Relaxed structures from a DFT study of Ru at the Σ5 (210)[001] symmetric tilt grain boundary in fcc Ir

They can include metastable forms and reference structures, such as a clean host or a free molecule. Learned potentials proposed many of the starting structures, and made any amorphous part.

A periodic cell (Ir149Ru), relaxed in r2SCAN with the first 25 atoms held:
150
Lattice="9.6125 4.2988 0 0 8.5976 0 0 0 26.6006" pbc="T T T"
Ir 0 0.479 1.174
Ir 1.923 4.778 1.174
Ir 5.767 4.778 1.174
Ir 3.845 9.077 1.174
Ir 7.69 9.077 1.174
Ir 0 3.017 1.84
Ir 3.845 3.017 1.84
Ir 1.923 7.316 1.84
Ir 5.767 7.316 1.84
Ir 7.69 11.615 1.84
Ir 0 2.996 24.702
Ir 3.845 2.996 24.702
Ir 1.923 7.295 24.702
Ir 5.767 7.295 24.702
Ir 7.69 11.594 24.702
Ir 0 0.45 25.368
Ir 1.923 4.749 25.368
Ir 5.767 4.749 25.368
Ir 3.845 9.048 25.368
Ir 7.69 9.048 25.368
Ir 1.922 2.208 26.577
Ir 0 6.507 26.577
Ir 3.845 6.507 26.577
Ir 7.69 6.507 26.577
Ir 5.767 10.806 26.577
Ir 1.922 1.301 2.748
Ir 0 5.6 2.749
Ir 3.845 5.599 2.749
Ir 7.69 5.6 2.749
Ir 5.767 9.898 2.749
Ir 1.922 3.86 3.645
Ir 5.767 3.86 3.645
Ir 0 8.158 3.645
Ir 3.845 8.158 3.645
Ir 7.69 8.159 3.645
Ir 0 2.159 4.453
Ir 3.845 2.159 4.453
Ir 1.922 6.458 4.453
Ir 5.767 6.458 4.453
Ir 7.69 10.757 4.453
Ir -0.001 4.734 5.327
Ir 3.844 4.734 5.328
Ir 7.689 4.734 5.327
Ir 1.922 9.033 5.328
Ir 5.767 9.033 5.328
Ir 1.922 3.019 6.232
Ir 5.767 3.019 6.232
Ir 0 7.318 6.232
Ir 3.845 7.318 6.232
Ir 7.689 7.318 6.232
Ir -0.001 1.312 7.009
Ir 1.922 5.61 7.009
Ir 5.767 5.611 7.009
Ir 3.844 9.909 7.01
Ir 7.689 9.909 7.009
Ir 0 3.895 7.916
Ir 3.845 3.894 7.916
Ir 7.69 3.895 7.916
Ir 1.922 8.193 7.916
Ir 5.767 8.193 7.916
Ir 1.922 2.172 8.79
Ir -0.001 6.471 8.79
Ir 3.844 6.471 8.79
Ir 7.689 6.471 8.79
Ir 5.767 10.769 8.79
Ir -0.001 0.472 9.595
Ir 1.921 4.771 9.595
Ir 5.767 4.771 9.595
Ir 3.844 9.07 9.597
Ir 7.689 9.07 9.595
Ir -0.001 3.027 10.494
Ir 3.844 3.029 10.492
Ir 1.922 7.326 10.493
Ir 5.767 7.326 10.493
Ir 7.689 11.624 10.494
Ir 1.922 1.308 11.406
Ir 0 5.606 11.404
Ir 3.844 5.606 11.404
Ir 7.688 5.606 11.405
Ir 5.765 9.906 11.406
Ir 1.921 3.854 12.069
Ir 5.767 3.854 12.069
Ir 0.001 8.154 12.069
Ir 3.844 8.153 12.07
Ir 7.688 8.154 12.069
Ir 0.002 2.092 13.278
Ir 3.845 2.096 13.296
Ir 1.922 6.391 13.28
Ir 5.767 6.391 13.28
Ir 7.687 10.689 13.278
Ir 1.932 3.815 14.478
Ir 5.76 3.815 14.478
Ir 3.846 8.126 14.476
Ir 7.695 8.114 14.476
Ir 9.609 12.413 14.476
Ir 1.929 1.287 15.15
Ir 0.001 5.578 15.142
Ir 3.845 5.573 15.14
Ir 7.69 5.579 15.142
Ir 5.761 9.885 15.15
Ir 0.004 2.998 16.048
Ru 3.845 3.001 16.036
Ir 1.924 7.296 16.048
Ir 5.766 7.296 16.048
Ir 7.686 11.596 16.048
Ir 0.001 0.44 16.943
Ir 1.932 4.731 16.94
Ir 5.759 4.731 16.94
Ir 3.845 9.049 16.94
Ir 7.689 9.037 16.943
Ir 1.929 2.143 17.748
Ir 5.761 10.74 17.748
Ir 3.845 6.434 17.752
Ir 7.692 6.441 17.752
Ir 9.61 10.74 17.752
Ir 0.003 3.865 18.625
Ir 3.845 3.858 18.613
Ir 7.688 3.865 18.625
Ir 1.924 8.164 18.625
Ir 5.767 8.164 18.625
Ir 1.922 5.578 19.526
Ir 5.766 5.578 19.526
Ir 9.609 5.578 19.531
Ir 3.845 9.879 19.526
Ir 7.692 9.877 19.531
Ir 1.925 2.989 20.307
Ir 5.767 2.989 20.307
Ir 0.001 7.288 20.308
Ir 3.846 7.287 20.306
Ir 7.691 7.288 20.308
Ir 0 4.705 21.211
Ir 3.845 4.707 21.217
Ir 7.689 4.705 21.211
Ir 1.922 9.005 21.212
Ir 5.767 9.005 21.212
Ir 0 2.13 22.087
Ir 3.845 2.132 22.086
Ir 1.923 6.429 22.086
Ir 5.768 6.43 22.086
Ir 7.69 10.728 22.087
Ir 1.921 3.832 22.894
Ir 5.769 3.831 22.894
Ir 0 8.13 22.895
Ir 3.845 8.13 22.894
Ir 7.69 8.13 22.895
Ir 1.922 1.275 23.79
Ir 0 5.574 23.79
Ir 3.845 5.574 23.79
Ir 7.689 5.574 23.79
Ir 5.767 9.873 23.79

A periodic cell (Ir149Ru), relaxed in r2SCAN with the first 25 atoms held:
150
Lattice="9.6125 4.2988 0 0 8.5976 0 0 0 26.6006" pbc="T T T"
Ir 0 0.479 1.174
Ir 1.923 4.778 1.174
Ir 5.767 4.778 1.174
Ir 3.845 9.077 1.174
Ir 7.69 9.077 1.174
Ir 0 3.017 1.84
Ir 3.845 3.017 1.84
Ir 1.923 7.316 1.84
Ir 5.767 7.316 1.84
Ir 7.69 11.615 1.84
Ir 0 2.996 24.702
Ir 3.845 2.996 24.702
Ir 1.923 7.295 24.702
Ir 5.767 7.295 24.702
Ir 7.69 11.594 24.702
Ir 0 0.45 25.368
Ir 1.923 4.749 25.368
Ir 5.767 4.749 25.368
Ir 3.845 9.048 25.368
Ir 7.69 9.048 25.368
Ir 1.922 2.208 26.577
Ir 0 6.507 26.577
Ir 3.845 6.507 26.577
Ir 7.69 6.507 26.577
Ir 5.767 10.806 26.577
Ir 1.922 1.299 2.749
Ir 0 5.598 2.749
Ir 3.845 5.598 2.749
Ir 7.689 5.598 2.749
Ir 5.767 9.897 2.749
Ir 1.921 3.857 3.645
Ir 5.768 3.857 3.645
Ir 0 8.155 3.645
Ir 3.845 8.155 3.646
Ir 7.689 8.155 3.645
Ir 0 2.154 4.453
Ir 3.845 2.156 4.454
Ir 1.922 6.454 4.455
Ir 5.767 6.454 4.455
Ir 7.69 10.752 4.453
Ir -0.001 4.728 5.328
Ir 3.844 4.73 5.322
Ir 7.689 4.729 5.328
Ir 1.922 9.028 5.328
Ir 5.766 9.028 5.328
Ir 1.923 3.013 6.233
Ir 5.766 3.013 6.233
Ir 0 7.312 6.231
Ir 3.845 7.311 6.233
Ir 7.689 7.312 6.231
Ir 1.922 5.601 7.012
Ir 5.766 5.601 7.013
Ir 9.609 5.601 7.007
Ir 3.844 9.903 7.012
Ir 7.692 9.9 7.007
Ir 0.002 3.886 7.915
Ir 3.845 3.879 7.928
Ir 7.687 3.886 7.915
Ir 1.923 8.185 7.916
Ir 5.766 8.185 7.916
Ir 1.928 2.165 8.793
Ir 3.844 6.456 8.788
Ir 7.692 6.463 8.788
Ir 5.76 10.762 8.793
Ir 9.609 10.762 8.788
Ir 0 0.462 9.594
Ir 1.93 4.753 9.598
Ir 5.758 4.753 9.598
Ir 3.844 9.072 9.597
Ir 7.689 9.059 9.595
Ir 0.003 3.016 10.492
Ru 3.844 3.019 10.503
Ir 1.923 7.314 10.492
Ir 5.765 7.314 10.492
Ir 7.685 11.614 10.492
Ir 1.928 1.304 11.391
Ir 0 5.595 11.399
Ir 3.844 5.59 11.401
Ir 7.688 5.595 11.399
Ir 5.76 9.901 11.391
Ir 1.93 3.837 12.061
Ir 5.758 3.837 12.061
Ir 3.844 8.148 12.063
Ir 7.694 8.136 12.064
Ir 9.607 12.435 12.064
Ir 3.844 2.099 13.248
Ir 0.002 2.092 13.267
Ir 1.922 6.391 13.265
Ir 5.767 6.391 13.265
Ir 7.687 10.69 13.267
Ir 1.923 3.833 14.471
Ir 5.769 3.833 14.471
Ir 0.002 8.132 14.47
Ir 3.846 8.131 14.469
Ir 7.69 8.132 14.47
Ir 1.924 1.291 15.134
Ir 0.001 5.589 15.136
Ir 3.845 5.59 15.137
Ir 7.69 5.59 15.137
Ir 5.767 9.889 15.134
Ir 0 3.009 16.046
Ir 3.845 3.011 16.047
Ir 1.923 7.308 16.046
Ir 5.768 7.308 16.046
Ir 7.69 11.607 16.046
Ir 0 0.45 16.942
Ir 1.922 4.749 16.942
Ir 5.768 4.749 16.942
Ir 3.845 9.048 16.941
Ir 7.69 9.048 16.942
Ir 1.922 2.15 17.75
Ir 5.768 10.747 17.75
Ir 0 6.449 17.75
Ir 3.845 6.448 17.751
Ir 7.69 6.449 17.75
Ir 0 3.874 18.625
Ir 3.846 3.873 18.625
Ir 7.691 3.874 18.625
Ir 1.923 8.172 18.625
Ir 5.768 8.172 18.625
Ir -0.001 1.288 19.529
Ir 1.922 5.587 19.529
Ir 5.767 5.587 19.529
Ir 3.844 9.886 19.528
Ir 7.689 9.886 19.529
Ir 1.923 2.995 20.307
Ir 5.769 2.995 20.307
Ir 0.001 7.294 20.307
Ir 3.846 7.295 20.307
Ir 7.691 7.294 20.307
Ir 0 4.71 21.212
Ir 3.845 4.71 21.212
Ir 7.689 4.71 21.212
Ir 1.922 9.009 21.212
Ir 5.767 9.009 21.212
Ir 0 2.135 22.087
Ir 3.845 2.135 22.087
Ir 1.923 6.434 22.087
Ir 5.768 6.434 22.087
Ir 7.69 10.732 22.087
Ir 1.923 3.834 22.894
Ir 5.768 3.834 22.894
Ir 0 8.133 22.894
Ir 3.845 8.133 22.894
Ir 7.69 8.133 22.894
Ir 1.922 1.277 23.79
Ir 0 5.576 23.79
Ir 3.845 5.575 23.79
Ir 7.69 5.576 23.79
Ir 5.767 9.874 23.79

A periodic cell (Ir149Ru), relaxed in r2SCAN with the first 25 atoms held:
150
Lattice="9.6125 4.2988 0 0 8.5976 0 0 0 26.6006" pbc="T T T"
Ir 0 0.479 1.174
Ir 1.923 4.778 1.174
Ir 5.767 4.778 1.174
Ir 3.845 9.077 1.174
Ir 7.69 9.077 1.174
Ir 0 3.017 1.84
Ir 3.845 3.017 1.84
Ir 1.923 7.316 1.84
Ir 5.767 7.316 1.84
Ir 7.69 11.615 1.84
Ir 0 2.996 24.702
Ir 3.845 2.996 24.702
Ir 1.923 7.295 24.702
Ir 5.767 7.295 24.702
Ir 7.69 11.594 24.702
Ir 0 0.45 25.368
Ir 1.923 4.749 25.368
Ir 5.767 4.749 25.368
Ir 3.845 9.048 25.368
Ir 7.69 9.048 25.368
Ir 1.922 2.208 26.577
Ir 0 6.507 26.577
Ir 3.845 6.507 26.577
Ir 7.69 6.507 26.577
Ir 5.767 10.806 26.577
Ir 1.922 1.3 2.749
Ir 0 5.599 2.749
Ir 3.845 5.599 2.749
Ir 7.69 5.599 2.749
Ir 5.767 9.898 2.749
Ir 1.922 3.859 3.645
Ir 5.767 3.859 3.645
Ir 0 8.158 3.645
Ir 3.845 8.158 3.645
Ir 7.689 8.158 3.645
Ir 0 2.158 4.453
Ir 3.845 2.158 4.453
Ir 1.922 6.457 4.453
Ir 5.767 6.457 4.453
Ir 7.69 10.756 4.453
Ir -0.001 4.733 5.327
Ir 3.844 4.733 5.328
Ir 7.689 4.733 5.327
Ir 1.922 9.032 5.328
Ir 5.767 9.032 5.328
Ir 1.922 3.018 6.232
Ir 5.767 3.018 6.232
Ir 0 7.317 6.232
Ir 3.845 7.317 6.232
Ir 7.69 7.317 6.232
Ir -0.001 1.31 7.01
Ir 1.922 5.609 7.01
Ir 5.767 5.609 7.01
Ir 3.845 9.908 7.011
Ir 7.69 9.908 7.01
Ir 0 3.893 7.916
Ir 3.845 3.893 7.916
Ir 7.69 3.893 7.916
Ir 1.922 8.191 7.916
Ir 5.767 8.191 7.916
Ir 1.922 2.17 8.79
Ir 0 6.468 8.79
Ir 3.844 6.468 8.79
Ir 7.689 6.468 8.79
Ir 5.767 10.767 8.79
Ir -0.001 0.469 9.595
Ir 1.922 4.768 9.596
Ir 5.767 4.769 9.596
Ir 3.844 9.067 9.596
Ir 7.689 9.067 9.595
Ir 3.844 3.026 10.494
Ir 1.923 7.324 10.494
Ir 5.766 7.324 10.494
Ir 9.611 7.323 10.494
Ir 7.689 11.622 10.494
Ir 1.921 1.305 11.405
Ir 0 5.603 11.403
Ir 3.844 5.606 11.406
Ir 7.688 5.603 11.404
Ir 5.767 9.903 11.405
Ir 1.921 3.851 12.069
Ir 5.768 3.851 12.069
Ir 0 8.15 12.069
Ir 7.689 8.15 12.069
Ir 3.845 8.155 12.07
Ir 3.845 2.087 13.286
Ir 1.922 6.394 13.281
Ir 5.767 6.394 13.281
Ir 9.607 6.394 13.266
Ir 7.695 10.692 13.266
Ir 1.925 3.823 14.476
Ir 5.767 3.823 14.476
Ir 0.003 8.119 14.476
Ir 3.846 8.12 14.484
Ir 7.689 8.119 14.476
Ir 3.845 5.587 15.142
Ir 7.695 5.578 15.138
Ir 9.609 9.877 15.138
Ir 1.928 1.282 15.151
Ir 5.763 9.88 15.151
Ir 0.002 3.002 16.051
Ir 3.845 2.989 16.051
Ir 1.93 7.307 16.054
Ir 5.761 7.307 16.054
Ir 7.689 11.599 16.051
Ir 0.002 0.442 16.944
Ir 1.924 4.741 16.945
Ir 5.766 4.741 16.945
Ru 3.845 9.039 16.942
Ir 7.689 9.039 16.944
Ir 1.932 2.134 17.748
Ir 3.845 6.449 17.749
Ir 5.758 10.732 17.748
Ir 0.001 6.441 17.753
Ir 7.689 6.441 17.753
Ir 3.846 3.86 18.627
Ir 7.694 3.871 18.629
Ir 1.931 8.168 18.619
Ir 5.76 8.168 18.619
Ir 9.61 8.17 18.629
Ir 0.002 1.282 19.528
Ir 1.923 5.581 19.528
Ir 5.766 5.581 19.528
Ir 3.845 9.875 19.515
Ir 7.687 9.879 19.528
Ir 1.923 2.988 20.306
Ir 5.769 2.988 20.306
Ir 3.846 7.291 20.306
Ir 7.694 7.287 20.311
Ir 9.611 11.586 20.311
Ir 0 4.706 21.213
Ir 3.845 4.706 21.211
Ir 7.689 4.706 21.213
Ir 1.923 9.005 21.211
Ir 5.766 9.005 21.211
Ir 0.001 2.131 22.087
Ir 3.845 2.132 22.088
Ir 1.923 6.431 22.086
Ir 5.768 6.431 22.086
Ir 7.689 10.729 22.087
Ir 1.923 3.832 22.894
Ir 5.767 3.832 22.894
Ir 0.001 8.13 22.894
Ir 3.845 8.132 22.893
Ir 7.69 8.13 22.895
Ir 1.922 1.276 23.789
Ir 0 5.574 23.79
Ir 3.845 5.574 23.789
Ir 7.69 5.574 23.79
Ir 5.768 9.873 23.789

A periodic cell (Ir149Ru), relaxed in r2SCAN with the first 25 atoms held:
150
Lattice="9.6125 4.2988 0 0 8.5976 0 0 0 26.6006" pbc="T T T"
Ir 0 0.479 1.174
Ir 1.923 4.778 1.174
Ir 5.767 4.778 1.174
Ir 3.845 9.077 1.174
Ir 7.69 9.077 1.174
Ir 0 3.017 1.84
Ir 3.845 3.017 1.84
Ir 1.923 7.316 1.84
Ir 5.767 7.316 1.84
Ir 7.69 11.615 1.84
Ir 0 2.996 24.702
Ir 3.845 2.996 24.702
Ir 1.923 7.295 24.702
Ir 5.767 7.295 24.702
Ir 7.69 11.594 24.702
Ir 0 0.45 25.368
Ir 1.923 4.749 25.368
Ir 5.767 4.749 25.368
Ir 3.845 9.048 25.368
Ir 7.69 9.048 25.368
Ir 1.922 2.208 26.577
Ir 0 6.507 26.577
Ir 3.845 6.507 26.577
Ir 7.69 6.507 26.577
Ir 5.767 10.806 26.577
Ir 1.922 1.299 2.749
Ir 0 5.598 2.748
Ir 3.845 5.598 2.749
Ir 7.69 5.598 2.748
Ir 5.768 9.897 2.75
Ir 1.922 3.857 3.645
Ir 5.767 3.857 3.645
Ir 0 8.155 3.645
Ir 3.845 8.157 3.646
Ir 7.689 8.155 3.645
Ir 0 2.155 4.453
Ir 3.845 2.156 4.453
Ir 1.922 6.455 4.454
Ir 5.767 6.455 4.454
Ir 7.689 10.752 4.454
Ir -0.001 4.73 5.327
Ir 3.844 4.729 5.328
Ir 7.689 4.73 5.327
Ir 1.923 9.028 5.329
Ir 5.766 9.028 5.329
Ir 1.921 3.012 6.233
Ir 5.767 3.012 6.233
Ir 3.844 7.314 6.233
Ir 7.692 7.311 6.228
Ir 9.609 11.61 6.228
Ir 0.002 1.305 7.01
Ir 1.923 5.604 7.01
Ir 5.766 5.604 7.01
Ir 3.844 9.898 7.023
Ir 7.687 9.902 7.01
Ir 3.845 3.881 7.914
Ir 7.693 3.892 7.912
Ir 1.93 8.189 7.922
Ir 5.759 8.189 7.922
Ir 9.608 8.191 7.912
Ir 1.931 2.155 8.793
Ir -0.001 6.463 8.787
Ir 3.844 6.471 8.791
Ir 7.688 6.463 8.787
Ir 5.757 10.753 8.793
Ir 0 0.463 9.593
Ir 1.923 4.762 9.592
Ir 5.765 4.762 9.592
Ru 3.844 9.061 9.594
Ir 7.687 9.061 9.593
Ir 0 3.019 10.488
Ir 3.844 3.006 10.488
Ir 1.928 7.324 10.485
Ir 5.76 7.324 10.485
Ir 7.688 11.617 10.488
Ir 1.926 1.299 11.39
Ir 3.843 5.603 11.399
Ir 7.693 5.594 11.403
Ir 5.761 9.896 11.39
Ir 9.607 9.893 11.403
Ir 1.923 3.844 12.063
Ir 5.765 3.844 12.063
Ir 0.001 8.14 12.063
Ir 3.844 8.141 12.055
Ir 7.687 8.14 12.063
Ir 3.844 2.087 13.259
Ir 1.921 6.394 13.263
Ir 5.766 6.394 13.263
Ir 9.606 6.392 13.278
Ir 7.694 10.691 13.278
Ir 1.922 3.828 14.47
Ir 5.768 3.828 14.47
Ir 0.001 8.127 14.471
Ir 3.845 8.132 14.469
Ir 7.689 8.127 14.471
Ir 1.922 1.288 15.136
Ir 0.001 5.586 15.138
Ir 3.845 5.588 15.135
Ir 7.689 5.586 15.137
Ir 5.768 9.885 15.136
Ir -0.001 3.005 16.046
Ir 3.845 3.007 16.046
Ir 1.923 7.305 16.046
Ir 5.766 7.306 16.046
Ir 7.69 11.603 16.046
Ir 0 0.446 16.942
Ir 1.922 4.745 16.942
Ir 5.767 4.745 16.942
Ir 3.845 9.044 16.942
Ir 7.689 9.044 16.942
Ir 1.922 2.147 17.75
Ir 0 6.445 17.751
Ir 3.844 6.445 17.75
Ir 7.689 6.445 17.751
Ir 5.767 10.744 17.75
Ir 0 3.871 18.625
Ir 3.845 3.871 18.625
Ir 7.69 3.871 18.625
Ir 1.922 8.169 18.625
Ir 5.768 8.169 18.625
Ir 1.921 5.585 19.529
Ir 5.766 5.585 19.529
Ir 9.611 5.585 19.529
Ir 3.844 9.884 19.528
Ir 7.689 9.883 19.529
Ir 1.923 2.993 20.307
Ir 5.768 2.993 20.307
Ir 0 7.292 20.308
Ir 3.845 7.292 20.307
Ir 7.69 7.292 20.307
Ir -0.001 4.709 21.212
Ir 3.844 4.708 21.212
Ir 7.689 4.708 21.212
Ir 1.922 9.007 21.212
Ir 5.767 9.007 21.212
Ir 0 2.133 22.087
Ir 3.845 2.133 22.087
Ir 1.922 6.432 22.087
Ir 5.767 6.432 22.087
Ir 7.69 10.731 22.087
Ir 1.922 3.833 22.894
Ir 5.767 3.833 22.894
Ir 0 8.132 22.894
Ir 3.845 8.132 22.894
Ir 7.69 8.132 22.894
Ir 1.922 1.276 23.79
Ir 0 5.575 23.79
Ir 3.845 5.575 23.79
Ir 7.689 5.575 23.79
Ir 5.767 9.874 23.79

A periodic cell (Ir149Ru), relaxed in r2SCAN with the first 25 atoms held:
150
Lattice="9.6125 4.2988 0 0 8.5976 0 0 0 26.6006" pbc="T T T"
Ir 0 0.479 1.174
Ir 1.923 4.778 1.174
Ir 5.767 4.778 1.174
Ir 3.845 9.077 1.174
Ir 7.69 9.077 1.174
Ir 0 3.017 1.84
Ir 3.845 3.017 1.84
Ir 1.923 7.316 1.84
Ir 5.767 7.316 1.84
Ir 7.69 11.615 1.84
Ir 0 2.996 24.702
Ir 3.845 2.996 24.702
Ir 1.923 7.295 24.702
Ir 5.767 7.295 24.702
Ir 7.69 11.594 24.702
Ir 0 0.45 25.368
Ir 1.923 4.749 25.368
Ir 5.767 4.749 25.368
Ir 3.845 9.048 25.368
Ir 7.69 9.048 25.368
Ir 1.922 2.208 26.577
Ir 0 6.507 26.577
Ir 3.845 6.507 26.577
Ir 7.69 6.507 26.577
Ir 5.767 10.806 26.577
Ir 1.922 1.3 2.749
Ir 0 5.599 2.75
Ir 3.845 5.599 2.75
Ir 7.69 5.599 2.749
Ir 5.767 9.898 2.749
Ir 1.922 3.859 3.646
Ir 5.767 3.86 3.646
Ir 0 8.158 3.646
Ir 3.845 8.158 3.646
Ir 7.69 8.159 3.646
Ir 0 2.159 4.454
Ir 3.845 2.159 4.454
Ir 1.922 6.457 4.456
Ir 5.767 6.457 4.454
Ir 7.69 10.756 4.454
Ir -0.001 4.733 5.329
Ir 3.845 4.733 5.329
Ir 7.689 4.734 5.328
Ir 1.922 9.032 5.329
Ir 5.767 9.033 5.328
Ir 1.922 3.019 6.233
Ir 5.767 3.019 6.233
Ir 0 7.318 6.233
Ir 3.845 7.318 6.234
Ir 7.69 7.318 6.233
Ir 0 1.311 7.01
Ir 1.922 5.61 7.013
Ir 5.768 5.61 7.011
Ir 3.845 9.909 7.01
Ir 7.689 9.909 7.011
Ir 0.001 3.894 7.919
Ir 3.845 3.894 7.919
Ir 7.691 3.894 7.917
Ir 1.923 8.193 7.917
Ir 5.767 8.193 7.917
Ir 1.922 2.172 8.794
Ir 0 6.469 8.793
Ir 3.844 6.469 8.793
Ir 7.691 6.47 8.79
Ir 5.766 10.769 8.79
Ir 0.001 0.472 9.597
Ir 1.922 4.769 9.601
Ir 5.766 4.77 9.595
Ir 3.844 9.07 9.596
Ir 7.691 9.069 9.595
Ir 0.001 3.028 10.499
Ir 3.843 3.028 10.499
Ir 1.922 7.326 10.496
Ir 5.767 7.324 10.492
Ir 7.69 11.623 10.492
Ir 1.922 1.311 11.41
Ir 0.004 5.603 11.412
Ir 3.84 5.603 11.412
Ir 7.688 5.605 11.402
Ir 5.768 9.904 11.401
Ir 1.922 3.856 12.097
Ir 5.769 3.852 12.067
Ir 3.848 8.153 12.067
Ir 7.687 8.151 12.067
Ir 9.608 12.451 12.068
Ir 3.851 2.083 13.29
Ir 1.923 6.4 13.284
Ir 5.767 6.393 13.274
Ir 9.607 6.382 13.289
Ir 7.69 10.691 13.274
Ru 1.924 3.809 14.474
Ir 5.767 3.823 14.472
Ir 0.003 8.119 14.476
Ir 3.845 8.119 14.476
Ir 7.694 8.121 14.472
Ir 1.923 1.291 15.13
Ir 0.01 5.576 15.132
Ir 3.837 5.576 15.132
Ir 7.689 5.582 15.141
Ir 5.771 9.881 15.141
Ir 0.014 3.004 16.025
Ir 3.833 3.004 16.025
Ir 1.923 7.29 16.047
Ir 5.772 7.304 16.049
Ir 7.688 11.603 16.049
Ir 0 0.442 16.942
Ir 1.923 4.737 16.926
Ir 5.766 4.738 16.941
Ir 3.846 9.04 16.942
Ir 7.693 9.037 16.941
Ir 1.923 2.144 17.746
Ir 0 6.438 17.748
Ir 3.846 6.438 17.748
Ir 7.687 6.439 17.754
Ir 5.772 10.738 17.754
Ir 0.002 3.865 18.622
Ir 3.845 3.865 18.622
Ir 7.691 3.867 18.625
Ir 1.924 8.165 18.623
Ir 5.769 8.166 18.625
Ir 0.001 1.283 19.527
Ir 1.922 5.581 19.527
Ir 5.766 5.58 19.528
Ir 3.844 9.881 19.527
Ir 7.691 9.879 19.528
Ir 1.924 2.991 20.305
Ir 5.768 2.99 20.307
Ir 0.001 7.289 20.306
Ir 3.846 7.289 20.305
Ir 7.692 7.288 20.307
Ir 3.846 4.706 21.21
Ir 7.69 4.707 21.212
Ir 1.922 9.005 21.212
Ir 5.767 9.005 21.211
Ir 9.611 9.005 21.21
Ir 0 2.132 22.086
Ir 3.845 2.132 22.086
Ir 1.923 6.43 22.085
Ir 5.768 6.431 22.087
Ir 7.69 10.729 22.087
Ir 1.923 3.832 22.893
Ir 5.768 3.832 22.894
Ir 0 8.131 22.894
Ir 3.845 8.131 22.893
Ir 7.69 8.131 22.894
Ir 1.922 1.276 23.789
Ir 0 5.573 23.788
Ir 3.845 5.573 23.788
Ir 7.69 5.574 23.79
Ir 5.767 9.873 23.79

A periodic cell (Ir149Ru), relaxed in r2SCAN with the first 25 atoms held:
150
Lattice="9.6125 4.2988 0 0 8.5976 0 0 0 26.6006" pbc="T T T"
Ir 0 0.479 1.174
Ir 1.923 4.778 1.174
Ir 5.767 4.778 1.174
Ir 3.845 9.077 1.174
Ir 7.69 9.077 1.174
Ir 0 3.017 1.84
Ir 3.845 3.017 1.84
Ir 1.923 7.316 1.84
Ir 5.767 7.316 1.84
Ir 7.69 11.615 1.84
Ir 0 2.996 24.702
Ir 3.845 2.996 24.702
Ir 1.923 7.295 24.702
Ir 5.767 7.295 24.702
Ir 7.69 11.594 24.702
Ir 0 0.45 25.368
Ir 1.923 4.749 25.368
Ir 5.767 4.749 25.368
Ir 3.845 9.048 25.368
Ir 7.69 9.048 25.368
Ir 1.922 2.208 26.577
Ir 0 6.507 26.577
Ir 3.845 6.507 26.577
Ir 7.69 6.507 26.577
Ir 5.767 10.806 26.577
Ir 1.922 1.299 2.75
Ir 7.69 5.598 2.749
Ir 5.767 9.897 2.749
Ir 0 5.597 2.75
Ir 3.845 5.597 2.75
Ir 1.922 3.857 3.646
Ir 5.768 3.857 3.645
Ir 0 8.156 3.646
Ir 3.845 8.156 3.646
Ir 7.689 8.156 3.645
Ir 0 2.156 4.454
Ir 3.845 2.155 4.454
Ir 1.922 6.454 4.455
Ir 5.767 6.454 4.454
Ir 7.69 10.753 4.453
Ir 3.846 4.73 5.33
Ir 7.69 4.73 5.328
Ir 1.922 9.028 5.328
Ir 5.767 9.028 5.328
Ir 9.611 9.028 5.33
Ir 1.922 3.014 6.234
Ir 5.767 3.013 6.232
Ir 0 7.312 6.233
Ir 3.845 7.312 6.234
Ir 7.69 7.312 6.232
Ir 0.001 1.306 7.012
Ir 1.922 5.604 7.012
Ir 5.766 5.602 7.01
Ir 3.844 9.903 7.012
Ir 7.691 9.901 7.01
Ir 0.001 3.885 7.919
Ir 3.844 3.885 7.919
Ir 7.69 3.887 7.915
Ir 1.923 8.185 7.918
Ir 5.768 8.186 7.915
Ir 1.922 2.165 8.795
Ir 3.845 6.459 8.792
Ir 7.686 6.46 8.786
Ir 5.771 10.759 8.786
Ir 9.611 10.758 8.792
Ir -0.001 0.463 9.595
Ir 1.922 4.758 9.61
Ir 5.765 4.759 9.597
Ir 3.845 9.061 9.595
Ir 7.692 9.058 9.597
Ir 0.013 3.02 10.515
Ir 3.832 3.02 10.514
Ir 1.922 7.307 10.493
Ir 5.771 7.321 10.49
Ir 7.686 11.62 10.49
Ir 1.922 1.306 11.411
Ir 0.008 5.591 11.409
Ir 3.835 5.591 11.409
Ir 7.687 5.598 11.4
Ir 5.769 9.897 11.4
Ru 1.922 3.83 12.065
Ir 5.765 3.843 12.067
Ir 0.001 8.139 12.063
Ir 3.844 8.139 12.063
Ir 7.691 8.142 12.067
Ir 3.85 2.084 13.256
Ir 1.922 6.4 13.259
Ir 5.767 6.393 13.27
Ir 9.607 6.383 13.256
Ir 7.69 10.691 13.27
Ir 1.923 3.836 14.443
Ir 5.771 3.832 14.472
Ir 3.849 8.133 14.472
Ir 7.689 8.13 14.472
Ir 9.61 12.431 14.472
Ir 1.923 1.295 15.131
Ir 0.005 5.588 15.13
Ir 3.842 5.588 15.13
Ir 7.689 5.589 15.14
Ir 5.77 9.888 15.14
Ir 0.003 3.011 16.041
Ir 3.844 3.01 16.04
Ir 1.923 7.309 16.044
Ir 5.768 7.307 16.047
Ir 7.691 11.606 16.047
Ir 0.002 0.451 16.941
Ir 1.923 4.748 16.937
Ir 5.767 4.749 16.942
Ir 3.845 9.049 16.941
Ir 7.692 9.048 16.942
Ir 1.923 2.151 17.747
Ir 0.001 6.448 17.748
Ir 3.845 6.448 17.747
Ir 7.691 6.449 17.75
Ir 5.767 10.748 17.75
Ir 0.001 3.873 18.622
Ir 3.845 3.873 18.622
Ir 7.691 3.874 18.624
Ir 1.923 8.173 18.624
Ir 5.768 8.173 18.624
Ir 0 1.289 19.528
Ir 1.922 5.587 19.525
Ir 5.768 5.588 19.527
Ir 3.845 9.886 19.528
Ir 7.689 9.886 19.527
Ir 1.923 2.996 20.306
Ir 5.768 2.996 20.307
Ir 0.001 7.294 20.306
Ir 3.846 7.294 20.306
Ir 7.691 7.295 20.307
Ir -0.001 4.71 21.211
Ir 3.845 4.71 21.211
Ir 7.69 4.71 21.212
Ir 1.922 9.009 21.211
Ir 5.767 9.009 21.212
Ir 0 2.135 22.087
Ir 3.845 2.135 22.087
Ir 1.923 6.433 22.084
Ir 5.768 6.434 22.086
Ir 7.69 10.733 22.086
Ir 1.923 3.834 22.894
Ir 5.768 3.835 22.893
Ir 0 8.133 22.893
Ir 3.845 8.133 22.893
Ir 7.69 8.133 22.894
Ir 1.922 1.276 23.79
Ir 0 5.575 23.789
Ir 3.845 5.575 23.789
Ir 7.69 5.576 23.79
Ir 5.767 9.874 23.79
